Relaxed point defects in CaHfB2O6 (R-3)

Each is one defect in a periodic cell, named by the atoms that it adds and removes. Nearby atoms may have rearranged, and its site needn't be the most stable one. Unless it was free, the lattice is the bulk crystal's, which may come from another functional.

Bi in place of one Hf atom (B16BiCa8Hf7O48, charge +1), loosely relaxed in r2SCAN:
80
Lattice="-4.9243 -8.5291 0 -9.8485 0 0 -4.9243 -2.843 -10.7033" pbc="T T T"
Ca -14.751 -11.327 -10.657
Ca -17.204 -7.149 -10.656
Ca -12.359 -7.116 -10.657
Ca -4.924 -2.841 -10.667
O -13.668 -9.776 -9.253
O -8.75 -9.791 -9.265
O -16.403 -8.864 -9.254
O -11.48 -8.844 -9.264
O -14.246 -6.95 -9.256
O -9.291 -6.948 -9.257
O -11.219 -5.538 -9.256
O -6.298 -5.521 -9.266
O -13.949 -4.585 -9.266
O -9.035 -4.573 -9.255
O -11.765 -2.697 -9.264
O -6.847 -2.687 -9.263
B -17.234 -9.962 -9.247
B -12.302 -9.946 -9.247
B -14.781 -5.681 -9.249
B -9.848 -5.687 -9.247
Hf -14.774 -8.526 -8.024
Hf -9.844 -8.528 -8.029
Hf -12.311 -4.267 -8.026
Hf -7.385 -4.271 -8.028
O -15.295 -10.11 -6.807
O -10.404 -10.111 -6.805
O -13.138 -8.197 -6.807
O -8.216 -8.217 -6.795
O -15.876 -7.283 -6.803
O -10.944 -7.271 -6.798
B -12.309 -7.098 -6.813
B -7.394 -7.114 -6.811
O -12.852 -5.834 -6.796
O -7.927 -5.845 -6.795
O -5.738 -3.956 -6.806
O -10.669 -3.946 -6.797
O -13.401 -2.991 -6.805
O -8.471 -3.011 -6.798
B -9.837 -2.85 -6.813
B -4.923 -2.844 -6.814
Ca -17.178 -9.945 -5.414
Ca -12.348 -9.91 -5.409
Ca -14.788 -5.735 -5.412
Ca -9.85 -5.685 -5.398
B -14.772 -8.529 -3.897
B -9.85 -8.516 -3.888
O -11.211 -8.413 -3.877
O -6.29 -8.356 -3.908
O -13.939 -7.432 -3.91
O -9.033 -7.418 -3.916
O -11.756 -5.528 -3.915
O -6.809 -5.505 -3.878
B -12.297 -4.27 -3.888
B -7.398 -4.273 -3.89
O -3.848 -4.181 -3.929
O -8.757 -4.109 -3.918
O -11.528 -3.143 -3.875
O -6.618 -3.107 -3.933
O -9.317 -1.272 -3.908
O -4.299 -1.242 -3.93
Hf -12.308 -7.109 -2.681
Hf -7.387 -7.106 -2.679
Hf -9.846 -2.847 -2.679
Bi -4.926 -2.839 -2.679
O -7.959 -8.712 -1.482
O -13.409 -5.803 -1.484
B -9.847 -5.687 -1.461
B -4.921 -5.702 -1.471
O -8.168 -2.543 -1.484
B -7.399 -1.417 -1.471
B -2.449 -1.416 -1.469
O -12.864 -8.687 -1.443
O -10.681 -6.783 -1.446
O -5.738 -6.8 -1.444
O -8.48 -5.861 -1.448
O -10.379 -4.416 -1.448
O -5.546 -4.446 -1.432
O -3.229 -2.582 -1.427
O -10.939 -1.578 -1.442
O -5.999 -1.504 -1.428

Bi in place of one Hf atom (B16BiCa8Hf7O48, charge -1), loosely relaxed in r2SCAN:
80
Lattice="-4.9243 -8.5291 0 -9.8485 0 0 -4.9243 -2.843 -10.7033" pbc="T T T"
Ca -14.712 -11.354 -10.694
Ca -17.226 -7.182 -10.682
Ca -12.355 -7.067 -10.695
Ca -14.753 -2.843 -10.694
B -12.288 -9.948 -9.256
O -8.735 -9.772 -9.28
O -11.47 -8.845 -9.271
O -13.939 -4.593 -9.261
O -11.762 -2.702 -9.263
O -6.84 -2.694 -9.275
B -17.22 -9.966 -9.25
O -13.654 -9.785 -9.242
O -16.386 -8.873 -9.236
O -14.235 -6.952 -9.237
O -9.258 -6.929 -9.203
B -14.776 -5.686 -9.242
B -9.845 -5.683 -9.204
O -11.216 -5.57 -9.198
O -6.291 -5.53 -9.248
O -9.064 -4.55 -9.174
Hf -14.752 -8.537 -8.023
Hf -9.843 -8.525 -8.033
Hf -12.303 -4.271 -8.022
Hf -7.379 -4.266 -8.024
O -10.431 -10.124 -6.871
O -13.395 -2.955 -6.865
O -15.285 -10.115 -6.813
O -13.119 -8.204 -6.809
O -8.206 -8.221 -6.804
O -15.866 -7.294 -6.814
O -10.933 -7.273 -6.784
B -12.299 -7.098 -6.801
B -7.382 -7.123 -6.809
O -12.851 -5.84 -6.792
O -7.901 -5.847 -6.782
O -5.706 -3.968 -6.847
O -10.674 -3.94 -6.77
O -8.463 -3.017 -6.778
B -9.827 -2.853 -6.795
B -4.918 -2.84 -6.849
Ca -12.289 -9.897 -5.35
Ca -9.826 -5.685 -5.356
Ca -4.981 -5.721 -5.364
Ca -12.247 -1.454 -5.365
O -4.304 -1.146 -4.165
O -3.765 -4.251 -4.149
O -6.694 -3.132 -4.078
B -9.816 -8.473 -3.969
O -6.281 -8.33 -3.954
B -12.274 -4.316 -3.961
B -14.765 -8.525 -3.928
O -11.195 -8.374 -3.87
O -13.915 -7.44 -3.948
O -9.043 -7.328 -3.882
O -11.648 -5.549 -3.881
O -6.84 -5.501 -3.87
B -7.44 -4.255 -3.935
O -8.82 -4.159 -3.875
O -9.328 -1.276 -3.948
O -11.521 -3.158 -3.848
Hf -12.306 -7.099 -2.681
Hf -7.38 -7.11 -2.68
Hf -9.849 -2.833 -2.669
Bi -4.886 -2.836 -2.673
O -12.937 -8.651 -1.472
O -7.937 -8.71 -1.492
O -5.715 -6.89 -1.47
O -13.424 -5.814 -1.495
O -8.191 -2.506 -1.471
O -10.866 -1.503 -1.463
O -10.696 -6.764 -1.397
O -8.477 -5.881 -1.403
B -9.84 -5.683 -1.422
B -4.956 -5.734 -1.408
O -10.352 -4.403 -1.396
B -7.409 -1.366 -1.399
B -2.396 -1.416 -1.37
O -5.574 -4.537 -1.253
O -3.133 -2.53 -1.158
O -6.067 -1.456 -1.235

Bi in place of one Hf atom (B16BiCa8Hf7O48, atomic moments summing to 0.9 μB), loosely relaxed in r2SCAN:
80
Lattice="-4.9243 -8.5291 0 -9.8485 0 0 -4.9243 -2.843 -10.7033" pbc="T T T"
Ca -14.73 -11.334 -10.678
Ca -17.218 -7.161 -10.679
Ca -12.367 -7.095 -10.675
Ca -4.925 -2.845 -10.682
B -17.233 -9.964 -9.253
B -12.3 -9.943 -9.253
O -13.666 -9.775 -9.251
O -8.749 -9.785 -9.27
O -11.477 -8.842 -9.27
B -14.784 -5.681 -9.253
O -6.301 -5.52 -9.269
O -13.946 -4.589 -9.27
O -11.765 -2.698 -9.269
O -6.849 -2.686 -9.27
O -16.405 -8.865 -9.249
O -14.248 -6.949 -9.25
O -9.276 -6.941 -9.23
B -9.848 -5.687 -9.231
O -11.219 -5.556 -9.23
O -9.049 -4.565 -9.227
Hf -14.77 -8.529 -8.033
Hf -9.85 -8.53 -8.033
Hf -12.311 -4.267 -8.032
Hf -7.384 -4.265 -8.034
O -15.296 -10.111 -6.812
O -10.418 -10.119 -6.832
O -13.139 -8.194 -6.812
O -8.218 -8.218 -6.793
O -15.878 -7.285 -6.81
O -10.946 -7.274 -6.792
B -12.31 -7.095 -6.809
B -7.396 -7.116 -6.809
O -12.853 -5.832 -6.792
O -7.923 -5.844 -6.792
O -5.722 -3.966 -6.834
O -10.673 -3.941 -6.792
O -13.399 -2.975 -6.832
O -8.47 -3.011 -6.793
B -9.835 -2.849 -6.809
B -4.922 -2.844 -6.831
Ca -12.324 -9.896 -5.381
Ca -9.849 -5.688 -5.377
Ca -4.962 -5.725 -5.381
Ca -12.254 -1.436 -5.38
O -3.808 -4.225 -4.026
O -6.674 -3.121 -4.029
O -4.283 -1.188 -4.025
B -14.772 -8.53 -3.917
B -9.828 -8.494 -3.92
O -11.199 -8.402 -3.868
O -6.288 -8.34 -3.935
O -13.926 -7.442 -3.935
O -9.045 -7.361 -3.896
O -11.699 -5.546 -3.896
O -6.825 -5.503 -3.87
B -12.287 -4.3 -3.92
B -7.427 -4.267 -3.923
O -8.799 -4.15 -3.899
O -11.522 -3.159 -3.868
O -9.329 -1.277 -3.934
Hf -12.31 -7.108 -2.681
Hf -7.386 -7.111 -2.68
Hf -9.849 -2.842 -2.68
Bi -4.919 -2.841 -2.684
O -12.92 -8.67 -1.461
O -7.946 -8.715 -1.488
O -5.726 -6.855 -1.462
O -13.42 -5.814 -1.489
O -8.172 -2.528 -1.49
O -10.896 -1.539 -1.459
O -10.694 -6.774 -1.424
O -8.482 -5.877 -1.424
B -9.847 -5.687 -1.441
B -4.943 -5.723 -1.437
O -10.365 -4.41 -1.424
B -7.408 -1.387 -1.437
B -2.419 -1.421 -1.435
O -5.565 -4.5 -1.333
O -3.172 -2.568 -1.329
O -6.038 -1.462 -1.332

Bi in place of one Hf atom (B16BiCa8Hf7O48, charge +1), loosely relaxed in HSE06:
80
Lattice="-4.9243 -8.5291 0 -9.8485 0 0 -4.9243 -2.843 -10.7033" pbc="T T T"
Ca -14.755 -11.326 -10.659
Ca -17.2 -7.146 -10.657
Ca -12.359 -7.119 -10.657
Ca -4.925 -2.844 -10.668
O -13.666 -9.776 -9.252
O -8.749 -9.788 -9.261
O -16.405 -8.864 -9.25
O -11.482 -8.848 -9.259
O -14.247 -6.949 -9.251
O -9.298 -6.947 -9.256
O -11.215 -5.532 -9.256
O -6.293 -5.52 -9.258
O -13.948 -4.589 -9.26
O -9.032 -4.579 -9.255
O -11.769 -2.691 -9.259
O -6.848 -2.685 -9.26
B -17.236 -9.959 -9.243
B -12.302 -9.948 -9.244
B -14.779 -5.681 -9.243
B -9.848 -5.686 -9.245
Hf -14.772 -8.53 -8.029
Hf -9.848 -8.531 -8.033
Hf -12.31 -4.264 -8.028
Hf -7.385 -4.265 -8.031
O -15.296 -10.111 -6.809
O -10.397 -10.112 -6.805
O -13.137 -8.196 -6.81
O -8.214 -8.211 -6.802
O -15.878 -7.283 -6.808
O -10.946 -7.273 -6.801
B -12.307 -7.101 -6.818
B -7.393 -7.112 -6.817
O -12.849 -5.839 -6.803
O -7.924 -5.846 -6.801
O -5.74 -3.951 -6.806
O -10.67 -3.943 -6.801
O -13.405 -2.997 -6.805
O -8.477 -3.011 -6.803
B -9.84 -2.85 -6.818
B -4.923 -2.844 -6.816
Ca -17.185 -9.944 -5.406
Ca -12.344 -9.915 -5.403
Ca -14.787 -5.733 -5.405
Ca -9.848 -5.685 -5.392
B -14.772 -8.529 -3.893
B -9.851 -8.521 -3.878
O -11.207 -8.41 -3.872
O -6.286 -8.354 -3.906
O -13.94 -7.436 -3.906
O -9.031 -7.429 -3.909
O -11.767 -5.524 -3.91
O -6.815 -5.503 -3.874
B -12.301 -4.268 -3.877
B -7.392 -4.271 -3.879
O -3.85 -4.164 -3.912
O -8.747 -4.103 -3.912
O -11.526 -3.149 -3.871
O -6.602 -3.114 -3.914
O -9.32 -1.268 -3.905
O -4.315 -1.252 -3.911
Hf -12.31 -7.107 -2.68
Hf -7.386 -7.107 -2.677
Hf -9.847 -2.846 -2.68
Bi -4.922 -2.844 -2.684
O -7.956 -8.714 -1.486
O -10.68 -6.78 -1.453
O -5.739 -6.787 -1.451
O -8.485 -5.863 -1.453
O -13.412 -5.806 -1.487
B -9.847 -5.688 -1.465
B -4.92 -5.696 -1.482
O -10.375 -4.419 -1.453
O -8.168 -2.538 -1.488
B -7.393 -1.42 -1.482
B -2.454 -1.418 -1.48
O -12.852 -8.692 -1.449
O -5.531 -4.435 -1.448
O -3.245 -2.574 -1.444
O -10.949 -1.586 -1.448
O -5.996 -1.524 -1.448

Bi in place of one Hf atom (B16BiCa8Hf7O48, atomic moments summing to 0.9 μB), relaxed in HSE06:
80
Lattice="-4.9243 -8.5291 0 -9.8485 0 0 -4.9243 -2.843 -10.7033" pbc="T T T"
Ca -14.734 -11.338 -10.675
Ca -17.214 -7.152 -10.675
Ca -12.348 -7.098 -10.674
Ca -4.917 -2.842 -10.683
O -8.74 -9.782 -9.262
O -11.473 -8.848 -9.258
O -6.287 -5.518 -9.258
O -13.939 -4.591 -9.262
O -11.766 -2.693 -9.258
O -6.846 -2.686 -9.262
B -17.227 -9.959 -9.242
B -12.295 -9.945 -9.242
O -13.658 -9.775 -9.245
O -16.399 -8.864 -9.243
O -14.241 -6.947 -9.243
O -9.277 -6.938 -9.226
B -14.774 -5.681 -9.241
B -9.842 -5.685 -9.222
O -11.209 -5.548 -9.226
O -9.04 -4.569 -9.225
Hf -14.766 -8.529 -8.026
Hf -9.841 -8.529 -8.028
Hf -12.302 -4.264 -8.027
Hf -7.378 -4.265 -8.026
O -15.29 -10.112 -6.809
O -10.403 -10.119 -6.827
O -13.13 -8.194 -6.809
O -8.209 -8.21 -6.795
O -15.872 -7.284 -6.808
O -10.941 -7.276 -6.791
B -12.302 -7.098 -6.811
B -7.386 -7.113 -6.811
O -12.841 -5.836 -6.795
O -7.91 -5.844 -6.791
O -5.716 -3.96 -6.828
O -10.667 -3.938 -6.792
O -13.396 -2.98 -6.827
O -8.47 -3.013 -6.795
B -9.832 -2.849 -6.812
B -4.914 -2.843 -6.831
Ca -12.318 -9.907 -5.379
Ca -14.798 -5.721 -5.378
Ca -9.839 -5.685 -5.369
Ca -12.257 -1.43 -5.377
O -3.799 -4.216 -4.016
O -6.661 -3.125 -4.018
O -4.285 -1.19 -4.015
B -14.766 -8.528 -3.903
B -9.824 -8.494 -3.911
O -11.191 -8.395 -3.865
O -6.278 -8.339 -3.923
O -13.921 -7.444 -3.922
O -9.036 -7.37 -3.892
O -11.702 -5.543 -3.892
O -6.825 -5.502 -3.867
B -12.28 -4.298 -3.911
B -7.419 -4.267 -3.913
O -8.786 -4.142 -3.894
O -11.513 -3.162 -3.866
O -9.326 -1.273 -3.922
Hf -12.302 -7.107 -2.673
Hf -7.38 -7.109 -2.675
Hf -9.842 -2.843 -2.676
Bi -4.916 -2.843 -2.673
O -12.904 -8.673 -1.457
O -7.933 -8.715 -1.482
O -5.722 -6.846 -1.457
O -13.415 -5.821 -1.484
O -8.17 -2.524 -1.484
O -10.895 -1.544 -1.455
O -10.686 -6.771 -1.426
O -8.48 -5.876 -1.426
B -9.841 -5.687 -1.446
B -4.934 -5.722 -1.438
O -10.355 -4.412 -1.427
B -7.401 -1.389 -1.438
B -2.414 -1.42 -1.436
O -5.548 -4.497 -1.336
O -3.17 -2.562 -1.332
O -6.034 -1.471 -1.334

Bi in place of one Hf atom (B16BiCa8Hf7O48, charge -1), loosely relaxed in HSE06:
80
Lattice="-4.9243 -8.5291 0 -9.8485 0 0 -4.9243 -2.843 -10.7033" pbc="T T T"
Ca -19.679 -11.37 -10.7
Ca -14.724 -11.354 -10.694
Ca -17.227 -7.166 -10.683
Ca -12.348 -7.076 -10.696
O -8.735 -9.77 -9.272
O -11.472 -8.851 -9.257
O -13.937 -4.596 -9.258
O -11.768 -2.695 -9.252
O -6.846 -2.692 -9.268
B -17.222 -9.96 -9.24
B -12.293 -9.949 -9.244
O -13.655 -9.782 -9.238
O -16.389 -8.869 -9.235
O -14.237 -6.951 -9.234
O -9.267 -6.929 -9.201
B -14.773 -5.686 -9.234
B -9.844 -5.683 -9.2
O -11.212 -5.562 -9.199
O -6.285 -5.525 -9.241
O -9.057 -4.558 -9.184
Hf -14.759 -8.536 -8.03
Hf -9.84 -8.531 -8.035
Hf -12.304 -4.263 -8.026
Hf -7.375 -4.264 -8.025
O -10.42 -10.125 -6.861
O -13.398 -2.962 -6.858
B -4.917 -2.841 -6.852
O -15.285 -10.113 -6.814
O -13.123 -8.2 -6.813
O -8.206 -8.211 -6.809
O -15.867 -7.293 -6.815
O -10.936 -7.278 -6.789
B -12.299 -7.101 -6.812
B -7.38 -7.118 -6.815
O -12.842 -5.842 -6.801
O -7.898 -5.845 -6.787
O -5.707 -3.964 -6.846
O -10.674 -3.936 -6.778
O -8.471 -3.019 -6.791
B -9.831 -2.85 -6.807
Ca -12.293 -9.907 -5.354
Ca -4.971 -5.711 -5.364
Ca -12.261 -1.448 -5.366
Ca -9.828 -5.683 -5.349
O -3.762 -4.247 -4.136
O -6.697 -3.139 -4.091
O -4.297 -1.145 -4.145
B -9.814 -8.474 -3.961
B -12.273 -4.316 -3.956
B -14.766 -8.526 -3.919
O -11.19 -8.371 -3.872
O -6.278 -8.328 -3.946
O -13.914 -7.446 -3.943
O -9.04 -7.333 -3.885
O -11.656 -5.549 -3.883
O -6.843 -5.503 -3.873
B -7.441 -4.259 -3.94
O -8.817 -4.159 -3.881
O -11.513 -3.164 -3.857
O -9.334 -1.275 -3.94
Hf -12.302 -7.099 -2.671
Hf -7.38 -7.103 -2.673
Hf -9.844 -2.841 -2.667
Bi -4.906 -2.845 -2.669
O -12.933 -8.654 -1.469
O -7.926 -8.709 -1.487
O -5.715 -6.886 -1.468
O -13.423 -5.824 -1.488
O -8.19 -2.505 -1.472
O -10.867 -1.51 -1.464
O -10.694 -6.763 -1.406
O -8.481 -5.883 -1.409
B -9.841 -5.684 -1.43
B -4.952 -5.736 -1.406
O -10.349 -4.406 -1.403
B -7.409 -1.367 -1.4
B -2.394 -1.418 -1.383
O -5.562 -4.539 -1.248
O -3.131 -2.533 -1.188
O -6.069 -1.455 -1.237
